Relaxed structures from a DFT study of interstitial F at the basal ⟨a⟩ edge dislocation in Ru (P63/mmc)

They can include metastable forms and reference structures, such as a clean host or a free molecule. Learned potentials proposed many of the starting structures, and made any amorphous part.

The host after the guest has left (Ru744), relaxed in PBEsol with the first 497 atoms held:
744
Lattice="41.8698 0 0 0.0729 25.5336 2.3305 0 0 9.3219" pbc="T T T"
Ru 9.901 5.577 0.554
Ru 4.471 1.298 0.74
Ru 15.733 1.311 0.733
Ru 7.262 1.406 0.698
Ru 10.095 1.443 0.69
Ru 12.938 1.419 0.696
Ru 4.173 5.471 0.749
Ru 16.022 5.474 0.738
Ru 7.103 5.578 0.681
Ru 13.245 5.621 0.669
Ru 21.319 1.009 0.784
Ru 40.768 1.008 0.784
Ru 1.676 1.15 0.764
Ru 18.534 1.159 0.763
Ru 26.981 4.971 0.786
Ru 35.134 4.976 0.785
Ru 24.264 5.072 0.781
Ru 37.849 5.077 0.781
Ru 21.541 5.201 0.775
Ru 40.57 5.202 0.775
Ru 1.43 5.335 0.768
Ru 18.815 5.339 0.767
Ru 8.628 3.496 1.405
Ru 11.547 3.532 1.365
Ru 0.19 3.17 1.537
Ru 20.036 3.173 1.536
Ru 2.963 3.311 1.514
Ru 17.249 3.324 1.504
Ru 5.788 3.47 1.456
Ru 14.428 3.473 1.461
Ru 31.063 7.032 1.546
Ru 25.691 7.139 1.548
Ru 28.376 7.061 1.546
Ru 33.751 7.065 1.547
Ru 36.436 7.144 1.549
Ru 25.809 11.398 1.529
Ru 23.187 11.537 1.545
Ru 38.963 11.541 1.546
Ru 22.799 3.031 1.552
Ru 39.3 3.033 1.553
Ru 23.013 7.254 1.551
Ru 39.115 7.257 1.551
Ru 20.35 7.39 1.56
Ru 41.782 7.389 1.557
Ru 2.553 7.53 1.575
Ru 17.712 7.539 1.58
Ru 5.15 7.698 1.622
Ru 15.136 7.723 1.636
Ru 20.576 11.691 1.563
Ru 41.578 11.687 1.561
Ru 2.316 11.837 1.58
Ru 17.971 11.848 1.583
Ru 4.92 11.984 1.602
Ru 15.368 11.998 1.605
Ru 7.533 12.089 1.621
Ru 10.146 12.115 1.636
Ru 12.755 12.094 1.623
Ru 20.738 16.004 1.55
Ru 2.19 16.139 1.56
Ru 18.112 16.15 1.561
Ru 4.835 16.262 1.568
Ru 7.493 16.35 1.574
Ru 15.468 16.273 1.569
Ru 10.153 16.38 1.577
Ru 12.812 16.356 1.575
Ru 7.663 7.888 1.708
Ru 12.62 7.874 1.74
Ru 10.159 7.818 1.769
Ru 11.422 5.6 2.842
Ru 8.68 5.588 2.918
Ru 8.665 1.425 3.028
Ru 11.523 1.447 3.008
Ru 14.332 1.374 3.049
Ru 5.598 5.536 3.048
Ru 22.711 0.936 3.125
Ru 0.287 1.079 3.105
Ru 19.927 1.083 3.104
Ru 3.072 1.224 3.084
Ru 17.135 1.235 3.081
Ru 5.876 1.366 3.051
Ru 28.34 4.937 3.118
Ru 25.622 5.018 3.114
Ru 36.492 5.023 3.114
Ru 22.904 5.135 3.109
Ru 39.209 5.138 3.109
Ru 0.062 5.268 3.103
Ru 20.179 5.269 3.102
Ru 2.804 5.402 3.094
Ru 17.424 5.408 3.087
Ru 14.637 5.551 3.055
Ru 28.409 9.181 3.082
Ru 31.069 9.156 3.08
Ru 33.728 9.185 3.083
Ru 25.753 9.265 3.088
Ru 36.386 9.271 3.089
Ru 23.11 9.389 3.096
Ru 39.031 9.393 3.096
Ru 20.483 9.535 3.108
Ru 41.662 9.532 3.106
Ru 2.405 9.682 3.123
Ru 17.877 9.694 3.126
Ru 23.251 13.691 3.074
Ru 20.646 13.848 3.094
Ru 41.514 13.845 3.095
Ru 2.259 13.991 3.11
Ru 18.035 14.002 3.112
Ru 4.883 14.128 3.126
Ru 15.413 14.139 3.127
Ru 7.516 14.218 3.138
Ru 12.781 14.225 3.141
Ru 10.149 14.255 3.145
Ru 20.871 18.149 3.099
Ru 2.106 18.274 3.105
Ru 18.208 18.285 3.106
Ru 4.784 18.389 3.108
Ru 15.529 18.399 3.109
Ru 7.47 18.469 3.11
Ru 10.157 18.503 3.111
Ru 12.845 18.476 3.11
Ru 21.185 22.365 3.122
Ru 1.918 22.499 3.104
Ru 18.419 22.509 3.104
Ru 4.67 22.621 3.091
Ru 15.664 22.633 3.09
Ru 7.418 22.709 3.08
Ru 10.166 22.745 3.076
Ru 12.916 22.717 3.08
Ru 4.992 9.849 3.151
Ru 15.295 9.866 3.158
Ru 7.577 9.971 3.202
Ru 10.145 9.992 3.228
Ru 12.716 9.982 3.209
Ru 10.095 3.496 3.707
Ru 12.965 3.523 3.729
Ru 4.374 3.387 3.818
Ru 15.847 3.402 3.819
Ru 7.219 3.535 3.766
Ru 6.004 24.78 3.836
Ru 14.339 24.794 3.835
Ru 8.776 24.852 3.818
Ru 11.563 24.857 3.816
Ru 24.178 2.965 3.89
Ru 21.42 3.101 3.875
Ru 40.679 3.101 3.876
Ru 1.574 3.241 3.858
Ru 18.645 3.248 3.851
Ru 29.719 7.038 3.877
Ru 32.407 7.041 3.877
Ru 27.032 7.095 3.877
Ru 35.094 7.098 3.878
Ru 24.351 7.192 3.88
Ru 37.776 7.198 3.88
Ru 21.679 7.32 3.885
Ru 40.451 7.322 3.884
Ru 1.236 7.458 3.894
Ru 19.028 7.463 3.896
Ru 3.858 7.61 3.922
Ru 16.419 7.627 3.931
Ru 24.496 11.463 3.868
Ru 21.881 11.614 3.884
Ru 40.271 11.614 3.884
Ru 1.012 11.762 3.901
Ru 19.273 11.769 3.903
Ru 3.618 11.914 3.922
Ru 16.671 11.926 3.925
Ru 6.225 12.043 3.942
Ru 14.065 12.057 3.946
Ru 22.046 15.927 3.871
Ru 0.873 16.07 3.886
Ru 19.427 16.079 3.886
Ru 3.511 16.205 3.895
Ru 16.792 16.215 3.895
Ru 6.163 16.311 3.901
Ru 14.141 16.321 3.902
Ru 8.823 16.374 3.906
Ru 11.482 16.376 3.906
Ru 19.677 20.339 3.882
Ru 3.369 20.455 3.876
Ru 16.955 20.466 3.876
Ru 6.086 20.557 3.871
Ru 8.803 20.618 3.868
Ru 11.521 20.618 3.868
Ru 14.239 20.567 3.871
Ru 0.451 24.524 3.873
Ru 19.899 24.53 3.872
Ru 3.228 24.663 3.855
Ru 17.116 24.674 3.852
Ru 6.408 7.809 3.983
Ru 13.884 7.835 4.021
Ru 8.841 12.116 3.961
Ru 11.449 12.112 3.962
Ru 8.9 7.882 4.086
Ru 11.399 7.853 4.086
Ru 10.269 5.571 5.209
Ru 13.051 5.58 5.301
Ru 21.319 1.009 5.445
Ru 40.768 1.008 5.445
Ru 1.677 1.151 5.426
Ru 18.533 1.158 5.423
Ru 4.471 1.296 5.399
Ru 15.732 1.314 5.398
Ru 7.263 1.408 5.362
Ru 10.099 1.441 5.35
Ru 12.938 1.415 5.354
Ru 29.699 4.918 5.45
Ru 26.981 4.971 5.446
Ru 35.133 4.976 5.447
Ru 24.264 5.072 5.442
Ru 37.85 5.078 5.442
Ru 21.542 5.2 5.436
Ru 40.57 5.203 5.437
Ru 1.424 5.335 5.429
Ru 18.805 5.34 5.428
Ru 4.2 5.466 5.408
Ru 16.055 5.485 5.403
Ru 6.974 5.611 5.356
Ru 27.08 9.217 5.416
Ru 29.738 9.161 5.411
Ru 32.398 9.161 5.412
Ru 35.058 9.222 5.416
Ru 24.429 9.324 5.422
Ru 37.711 9.328 5.423
Ru 21.794 9.461 5.431
Ru 40.349 9.462 5.431
Ru 1.101 9.605 5.444
Ru 19.177 9.613 5.447
Ru 21.949 13.77 5.415
Ru 0.951 13.918 5.433
Ru 19.341 13.926 5.434
Ru 3.57 14.062 5.449
Ru 19.542 18.219 5.433
Ru 3.444 18.335 5.437
Ru 16.87 18.346 5.438
Ru 6.126 18.435 5.439
Ru 14.188 18.442 5.44
Ru 8.813 18.493 5.441
Ru 11.502 18.498 5.441
Ru 19.799 22.439 5.442
Ru 3.295 22.563 5.428
Ru 17.041 22.574 5.428
Ru 6.044 22.671 5.416
Ru 8.793 22.734 5.408
Ru 11.54 22.739 5.406
Ru 14.29 22.681 5.415
Ru 3.703 9.761 5.466
Ru 16.585 9.782 5.469
Ru 6.28 9.925 5.505
Ru 14.003 9.938 5.516
Ru 16.725 14.076 5.45
Ru 6.198 14.183 5.463
Ru 8.833 14.246 5.474
Ru 14.098 14.19 5.466
Ru 11.465 14.251 5.474
Ru 8.864 9.995 5.552
Ru 11.425 9.997 5.553
Ru 8.654 3.524 6.037
Ru 5.778 3.46 6.131
Ru 11.563 3.492 6.06
Ru 14.411 3.491 6.104
Ru 10.173 24.868 6.145
Ru 22.8 3.03 6.213
Ru 39.301 3.033 6.214
Ru 0.189 3.17 6.199
Ru 20.034 3.174 6.195
Ru 2.968 3.313 6.171
Ru 17.253 3.323 6.17
Ru 31.063 7.032 6.207
Ru 25.691 7.139 6.209
Ru 28.375 7.061 6.207
Ru 33.75 7.065 6.208
Ru 36.436 7.144 6.209
Ru 23.013 7.254 6.212
Ru 39.115 7.258 6.212
Ru 20.35 7.39 6.219
Ru 41.782 7.389 6.219
Ru 2.556 7.528 6.234
Ru 17.717 7.541 6.242
Ru 25.809 11.4 6.19
Ru 23.187 11.538 6.206
Ru 38.963 11.541 6.207
Ru 20.576 11.691 6.224
Ru 41.578 11.687 6.222
Ru 2.316 11.837 6.241
Ru 17.971 11.849 6.244
Ru 20.739 16.005 6.21
Ru 2.19 16.139 6.221
Ru 18.112 16.15 6.222
Ru 4.835 16.262 6.229
Ru 7.493 16.349 6.235
Ru 15.468 16.273 6.23
Ru 10.152 16.38 6.238
Ru 12.812 16.356 6.235
Ru 21.04 20.27 6.215
Ru 2.01 20.394 6.209
Ru 18.316 20.404 6.209
Ru 4.727 20.509 6.204
Ru 15.597 20.52 6.204
Ru 7.445 20.594 6.2
Ru 10.162 20.626 6.198
Ru 12.879 20.6 6.2
Ru 21.291 24.456 6.213
Ru 1.84 24.595 6.194
Ru 18.507 24.604 6.193
Ru 4.617 24.726 6.174
Ru 15.727 24.736 6.174
Ru 7.388 24.823 6.159
Ru 12.949 24.831 6.153
Ru 5.148 7.696 6.282
Ru 15.139 7.734 6.302
Ru 4.92 11.984 6.263
Ru 15.369 11.998 6.266
Ru 7.533 12.088 6.28
Ru 10.145 12.115 6.297
Ru 12.755 12.094 6.286
Ru 10.139 7.82 6.431
Ru 7.669 7.877 6.381
Ru 12.633 7.89 6.387
Ru 8.727 5.606 7.514
Ru 11.46 5.591 7.553
Ru 3.073 1.223 7.745
Ru 17.135 1.237 7.741
Ru 5.872 1.363 7.715
Ru 8.673 1.441 7.674
Ru 11.529 1.432 7.689
Ru 14.325 1.382 7.705
Ru 5.578 5.539 7.727
Ru 14.614 5.551 7.693
Ru 28.409 9.181 7.743
Ru 31.068 9.156 7.74
Ru 33.728 9.184 7.744
Ru 25.753 9.266 7.749
Ru 23.251 13.691 7.735
Ru 7.418 22.709 7.742
Ru 10.167 22.744 7.737
Ru 12.915 22.716 7.74
Ru 22.712 0.935 7.785
Ru 0.286 1.079 7.766
Ru 19.926 1.083 7.765
Ru 28.34 4.937 7.779
Ru 25.622 5.018 7.775
Ru 36.492 5.023 7.775
Ru 22.904 5.135 7.77
Ru 39.209 5.138 7.77
Ru 0.06 5.268 7.764
Ru 20.178 5.269 7.763
Ru 2.807 5.401 7.752
Ru 17.427 5.41 7.752
Ru 36.386 9.271 7.75
Ru 23.109 9.389 7.757
Ru 39.031 9.393 7.757
Ru 20.483 9.535 7.768
Ru 41.662 9.532 7.768
Ru 2.405 9.682 7.783
Ru 17.878 9.694 7.788
Ru 4.992 9.846 7.812
Ru 15.296 9.871 7.82
Ru 20.646 13.849 7.755
Ru 41.515 13.844 7.756
Ru 2.259 13.991 7.771
Ru 18.035 14.002 7.772
Ru 4.883 14.127 7.786
Ru 15.413 14.14 7.789
Ru 7.516 14.219 7.8
Ru 12.781 14.225 7.801
Ru 10.149 14.255 7.806
Ru 20.871 18.149 7.758
Ru 2.105 18.275 7.767
Ru 18.207 18.285 7.767
Ru 4.785 18.389 7.769
Ru 15.53 18.399 7.77
Ru 7.469 18.47 7.771
Ru 10.158 18.503 7.772
Ru 12.845 18.476 7.771
Ru 21.182 22.366 7.782
Ru 1.919 22.499 7.765
Ru 18.419 22.508 7.765
Ru 4.671 22.622 7.751
Ru 15.664 22.633 7.752
Ru 7.572 9.978 7.861
Ru 10.147 9.992 7.889
Ru 12.711 9.979 7.872
Ru 7.233 3.523 8.403
Ru 10.09 3.501 8.373
Ru 12.978 3.547 8.415
Ru 21.419 3.101 8.536
Ru 40.678 3.101 8.538
Ru 1.576 3.241 8.517
Ru 18.647 3.249 8.515
Ru 4.365 3.387 8.488
Ru 15.836 3.402 8.469
Ru 29.719 7.039 8.538
Ru 32.407 7.04 8.538
Ru 27.032 7.094 8.539
Ru 35.094 7.1 8.539
Ru 24.351 7.193 8.541
Ru 37.776 7.197 8.541
Ru 21.679 7.32 8.545
Ru 40.451 7.322 8.545
Ru 24.496 11.464 8.529
Ru 21.881 11.613 8.545
Ru 40.271 11.614 8.545
Ru 22.045 15.927 8.533
Ru 0.873 16.071 8.547
Ru 19.428 16.078 8.547
Ru 19.678 20.338 8.543
Ru 3.37 20.455 8.537
Ru 16.956 20.466 8.537
Ru 6.086 20.557 8.532
Ru 8.803 20.615 8.529
Ru 11.521 20.622 8.529
Ru 14.238 20.566 8.532
Ru 0.45 24.524 8.534
Ru 19.899 24.531 8.533
Ru 3.229 24.663 8.515
Ru 17.116 24.675 8.513
Ru 6.003 24.781 8.498
Ru 8.778 24.85 8.479
Ru 14.338 24.793 8.495
Ru 11.565 24.858 8.479
Ru 24.178 2.964 8.551
Ru 1.237 7.458 8.554
Ru 19.03 7.463 8.559
Ru 3.858 7.607 8.583
Ru 16.42 7.631 8.595
Ru 1.012 11.762 8.562
Ru 19.273 11.769 8.564
Ru 3.618 11.912 8.583
Ru 16.671 11.928 8.587
Ru 6.224 12.047 8.604
Ru 8.841 12.112 8.62
Ru 11.449 12.118 8.625
Ru 14.064 12.053 8.607
Ru 3.511 16.204 8.556
Ru 16.792 16.216 8.557
Ru 6.163 16.312 8.562
Ru 14.141 16.32 8.564
Ru 8.823 16.373 8.567
Ru 11.483 16.377 8.567
Ru 6.411 7.811 8.66
Ru 13.888 7.837 8.66
Ru 8.905 7.877 8.739
Ru 11.405 7.865 8.753
Ru 27.08 9.218 10.076
Ru 29.738 9.159 10.072
Ru 32.398 9.162 10.073
Ru 35.058 9.221 10.077
Ru 24.429 9.323 10.083
Ru 37.71 9.328 10.084
Ru 21.794 9.461 10.093
Ru 40.349 9.461 10.092
Ru 1.102 9.605 10.105
Ru 19.177 9.613 10.107
Ru 3.701 9.763 10.126
Ru 16.581 9.779 10.133
Ru 21.949 13.771 10.076
Ru 0.951 13.918 10.094
Ru 19.341 13.926 10.095
Ru 3.57 14.063 10.11
Ru 16.725 14.075 10.112
Ru 6.198 14.181 10.124
Ru 8.833 14.248 10.134
Ru 11.465 14.249 10.136
Ru 14.098 14.192 10.126
Ru 19.542 18.219 10.095
Ru 3.444 18.335 10.098
Ru 16.87 18.346 10.099
Ru 6.126 18.434 10.101
Ru 14.188 18.444 10.101
Ru 8.813 18.495 10.102
Ru 11.502 18.497 10.102
Ru 19.8 22.439 10.104
Ru 3.295 22.563 10.089
Ru 17.041 22.575 10.089
Ru 6.044 22.671 10.077
Ru 8.793 22.735 10.068
Ru 11.541 22.739 10.069
Ru 14.289 22.68 10.076
Ru 6.283 9.923 10.167
Ru 14.004 9.938 10.177
Ru 8.863 10.001 10.21
Ru 11.424 9.991 10.218
Ru 4.617 24.724 10.837
Ru 15.725 24.739 10.833
Ru 7.392 24.823 10.816
Ru 12.953 24.833 10.817
Ru 10.167 24.869 10.807
Ru 21.041 20.27 10.877
Ru 2.01 20.394 10.87
Ru 18.316 20.404 10.87
Ru 4.728 20.509 10.865
Ru 15.597 20.52 10.865
Ru 7.445 20.593 10.861
Ru 10.162 20.626 10.859
Ru 12.88 20.6 10.861
Ru 21.292 24.456 10.874
Ru 1.84 24.595 10.855
Ru 18.506 24.604 10.854
Ru 26.881 0.745 0.813
Ru 29.663 0.656 0.821
Ru 32.432 0.66 0.82
Ru 35.212 0.749 0.811
Ru 24.1 0.87 0.8
Ru 37.993 0.875 0.797
Ru 29.699 4.908 0.786
Ru 32.415 4.914 0.786
Ru 28.439 11.307 1.521
Ru 31.073 11.274 1.518
Ru 33.708 11.31 1.523
Ru 36.34 11.408 1.535
Ru 31.071 15.515 1.459
Ru 33.652 15.55 1.483
Ru 28.509 15.553 1.472
Ru 25.929 15.677 1.512
Ru 36.225 15.699 1.519
Ru 23.346 15.849 1.535
Ru 38.815 15.854 1.54
Ru 28.308 2.814 1.572
Ru 31.052 2.776 1.573
Ru 33.796 2.816 1.568
Ru 25.556 2.906 1.562
Ru 36.546 2.912 1.562
Ru 41.428 15.999 1.551
Ru 31.089 17.658 2.934
Ru 28.463 13.437 3.045
Ru 31.078 13.404 3.038
Ru 33.693 13.443 3.05
Ru 28.595 17.638 2.976
Ru 33.549 17.663 2.974
Ru 26.091 17.818 3.039
Ru 33.826 0.697 3.143
Ru 25.49 0.807 3.136
Ru 36.604 0.81 3.134
Ru 39.382 0.941 3.12
Ru 31.057 4.904 3.116
Ru 33.772 4.936 3.115
Ru 25.853 13.542 3.058
Ru 36.301 13.553 3.063
Ru 38.904 13.698 3.081
Ru 36.071 17.851 3.054
Ru 23.504 18 3.081
Ru 38.668 18.008 3.089
Ru 41.311 18.142 3.1
Ru 23.954 22.222 3.14
Ru 38.267 22.225 3.136
Ru 41.038 22.364 3.116
Ru 31.045 0.649 3.154
Ru 28.276 0.692 3.152
Ru 32.565 21.922 3.245
Ru 29.648 21.998 3.211
Ru 26.777 22.071 3.189
Ru 35.471 22.093 3.164
Ru 29.756 11.282 3.849
Ru 29.795 15.524 3.792
Ru 32.362 15.529 3.795
Ru 27.218 15.601 3.826
Ru 34.941 15.615 3.836
Ru 29.68 2.787 3.905
Ru 32.423 2.787 3.902
Ru 26.933 2.854 3.898
Ru 35.171 2.859 3.896
Ru 37.924 2.972 3.887
Ru 27.122 11.347 3.856
Ru 32.39 11.286 3.851
Ru 35.025 11.352 3.86
Ru 37.652 11.474 3.872
Ru 24.638 15.764 3.857
Ru 37.517 15.779 3.86
Ru 40.12 15.928 3.877
Ru 25.138 20.058 3.906
Ru 37.047 20.074 3.899
Ru 22.408 20.2 3.89
Ru 39.808 20.199 3.888
Ru 0.655 20.329 3.881
Ru 28.288 24.113 3.932
Ru 33.94 24.105 3.922
Ru 25.475 24.237 3.91
Ru 36.76 24.248 3.907
Ru 22.682 24.385 3.891
Ru 39.546 24.386 3.887
Ru 34.31 19.929 3.951
Ru 28.114 19.98 3.981
Ru 31.124 24.044 3.953
Ru 30.847 19.891 4.089
Ru 29.86 17.637 5.285
Ru 32.293 17.646 5.26
Ru 27.354 17.721 5.32
Ru 32.415 4.91 5.446
Ru 29.771 13.416 5.371
Ru 32.384 13.415 5.371
Ru 27.156 13.478 5.382
Ru 34.997 13.493 5.387
Ru 24.552 13.617 5.398
Ru 37.602 13.624 5.402
Ru 40.208 13.771 5.42
Ru 34.803 17.752 5.363
Ru 24.812 17.925 5.399
Ru 37.358 17.933 5.405
Ru 22.195 18.075 5.423
Ru 39.986 18.075 5.426
Ru 0.772 18.209 5.434
Ru 0.545 22.432 5.44
Ru 26.884 0.743 5.476
Ru 29.665 0.657 5.484
Ru 32.434 0.659 5.481
Ru 35.215 0.752 5.471
Ru 24.101 0.87 5.461
Ru 37.993 0.876 5.458
Ru 28.188 22.041 5.547
Ru 34.055 22.019 5.511
Ru 25.35 22.145 5.485
Ru 36.873 22.158 5.483
Ru 22.565 22.296 5.46
Ru 39.657 22.296 5.454
Ru 31.122 21.936 5.583
Ru 28.503 15.543 6.136
Ru 31.081 15.517 6.119
Ru 33.648 15.564 6.143
Ru 28.309 2.813 6.231
Ru 31.052 2.777 6.234
Ru 33.796 2.817 6.231
Ru 25.557 2.906 6.224
Ru 36.547 2.912 6.222
Ru 28.439 11.305 6.182
Ru 31.073 11.275 6.179
Ru 33.708 11.311 6.185
Ru 36.34 11.407 6.196
Ru 25.931 15.683 6.174
Ru 36.227 15.696 6.18
Ru 23.346 15.848 6.197
Ru 38.816 15.855 6.201
Ru 41.428 15.999 6.213
Ru 26.569 20.003 6.249
Ru 23.769 20.132 6.229
Ru 38.44 20.133 6.222
Ru 41.166 20.264 6.215
Ru 35.36 24.177 6.246
Ru 24.078 24.311 6.23
Ru 38.156 24.317 6.226
Ru 40.936 24.456 6.211
Ru 29.378 19.908 6.349
Ru 32.866 19.899 6.323
Ru 35.657 20.011 6.255
Ru 29.712 24.047 6.289
Ru 32.538 24.078 6.261
Ru 26.871 24.175 6.252
Ru 28.605 17.658 7.619
Ru 31.052 17.655 7.593
Ru 28.462 13.437 7.707
Ru 31.075 13.404 7.699
Ru 33.691 13.443 7.709
Ru 25.852 13.542 7.719
Ru 36.3 13.554 7.724
Ru 38.904 13.698 7.741
Ru 33.55 17.655 7.654
Ru 26.091 17.83 7.703
Ru 36.066 17.847 7.714
Ru 23.508 18.003 7.744
Ru 38.67 18.006 7.747
Ru 31.052 0.647 7.814
Ru 28.271 0.69 7.807
Ru 33.821 0.697 7.81
Ru 25.492 0.803 7.799
Ru 36.605 0.813 7.794
Ru 39.382 0.941 7.782
Ru 31.057 4.904 7.777
Ru 33.772 4.935 7.776
Ru 41.311 18.143 7.762
Ru 26.762 22.084 7.836
Ru 35.461 22.086 7.835
Ru 23.956 22.22 7.805
Ru 38.27 22.228 7.793
Ru 41.037 22.363 7.778
Ru 29.675 21.923 7.92
Ru 32.605 21.991 7.861
Ru 37.924 2.972 8.548
Ru 27.122 11.345 8.518
Ru 29.756 11.282 8.51
Ru 32.39 11.284 8.511
Ru 35.025 11.354 8.52
Ru 37.652 11.473 8.533
Ru 29.791 15.527 8.451
Ru 32.358 15.526 8.457
Ru 27.215 15.6 8.488
Ru 34.936 15.618 8.495
Ru 24.642 15.767 8.515
Ru 37.519 15.777 8.523
Ru 40.119 15.927 8.538
Ru 39.8 20.199 8.549
Ru 0.656 20.329 8.543
Ru 39.547 24.386 8.549
Ru 29.68 2.785 8.563
Ru 32.423 2.787 8.564
Ru 26.934 2.854 8.558
Ru 35.171 2.859 8.557
Ru 27.913 19.922 8.635
Ru 34.167 19.978 8.616
Ru 25.171 20.069 8.567
Ru 37.074 20.067 8.561
Ru 22.396 20.2 8.552
Ru 31.123 24.042 8.614
Ru 28.297 24.098 8.59
Ru 33.95 24.12 8.588
Ru 25.475 24.239 8.574
Ru 36.76 24.247 8.565
Ru 22.682 24.384 8.551
Ru 31.418 19.881 8.724
Ru 29.853 17.653 9.915
Ru 29.769 13.411 10.029
Ru 32.383 13.417 10.034
Ru 27.157 13.483 10.044
Ru 34.998 13.487 10.046
Ru 32.288 17.625 9.959
Ru 27.347 17.719 10.009
Ru 34.797 17.751 9.999
Ru 24.551 13.614 10.057
Ru 37.602 13.626 10.064
Ru 40.208 13.771 10.08
Ru 24.811 17.92 10.056
Ru 37.359 17.936 10.067
Ru 22.192 18.075 10.083
Ru 39.984 18.075 10.088
Ru 0.772 18.209 10.095
Ru 36.878 22.156 10.137
Ru 22.563 22.295 10.119
Ru 39.656 22.297 10.116
Ru 0.545 22.432 10.101
Ru 31.127 21.924 10.239
Ru 28.183 22.011 10.185
Ru 34.049 22.042 10.194
Ru 25.357 22.146 10.155
Ru 26.577 20.002 10.934
Ru 35.663 20.01 10.9
Ru 23.769 20.13 10.887
Ru 38.44 20.135 10.886
Ru 41.165 20.264 10.875
Ru 32.527 24.05 10.944
Ru 29.706 24.073 10.923
Ru 26.877 24.165 10.915
Ru 35.364 24.182 10.908
Ru 24.077 24.309 10.892
Ru 38.155 24.318 10.887
Ru 40.936 24.456 10.872
Ru 29.383 19.904 11.019
Ru 32.865 19.895 10.983
